Relaxed structures: Im-3m Mo(110) on C2/c BeP2(11-1)

9 cells of Mo(110) on 1 of BeP2(11-1), with [3-31] along [1-10]; the film is strained by +4.6% and −1.4% in the plane and −1.2% along its normal. The learned potential PET-MAD placed the film on the substrate, for up to three pairs of terminations. DFT then relaxed up to 6 Å on each side of the interface, with the rest of the substrate held and the rest of the film rigid, and the same atoms of each slab alone.

The strained slab of Im-3m Mo(110) alone (Mo54), relaxed in r2SCAN+rVV10:
54
Lattice="7.0808 0 0 1.7658 9.1928 0 0 0 24" pbc="T T F"
Mo 5.508 0.854 6.597
Mo 0.984 1.875 6.597
Mo 3.54 2.896 6.597
Mo 6.097 3.918 6.597
Mo 1.572 4.939 6.597
Mo 4.129 5.961 6.597
Mo 6.685 6.982 6.597
Mo 2.161 8.004 6.597
Mo 4.717 9.025 6.597
Mo 0.689 0.343 8.671
Mo 3.246 1.364 8.671
Mo 5.802 2.386 8.671
Mo 1.278 3.407 8.671
Mo 3.834 4.429 8.671
Mo 6.391 5.45 8.671
Mo 1.866 6.471 8.671
Mo 4.423 7.493 8.671
Mo 6.979 8.514 8.671
Mo 5.508 0.854 10.877
Mo 0.984 1.875 10.877
Mo 3.541 2.897 10.877
Mo 6.097 3.918 10.877
Mo 1.573 4.939 10.877
Mo 4.129 5.961 10.877
Mo 6.686 6.982 10.877
Mo 2.161 8.004 10.877
Mo 4.718 9.025 10.877
Mo 0.689 0.343 13.082
Mo 3.246 1.364 13.082
Mo 5.802 2.386 13.082
Mo 1.278 3.407 13.082
Mo 3.835 4.429 13.082
Mo 6.391 5.45 13.082
Mo 1.867 6.471 13.082
Mo 4.423 7.493 13.082
Mo 6.98 8.514 13.082
Mo 5.507 0.852 15.303
Mo 0.983 1.873 15.303
Mo 3.539 2.895 15.303
Mo 6.096 3.916 15.303
Mo 1.571 4.938 15.303
Mo 4.128 5.959 15.303
Mo 6.684 6.981 15.303
Mo 2.16 8.002 15.303
Mo 4.716 9.023 15.303
Mo 0.686 0.343 17.369
Mo 3.242 1.364 17.369
Mo 5.799 2.385 17.369
Mo 1.275 3.407 17.369
Mo 3.831 4.428 17.369
Mo 6.388 5.45 17.369
Mo 1.863 6.471 17.369
Mo 4.42 7.493 17.369
Mo 6.976 8.514 17.369
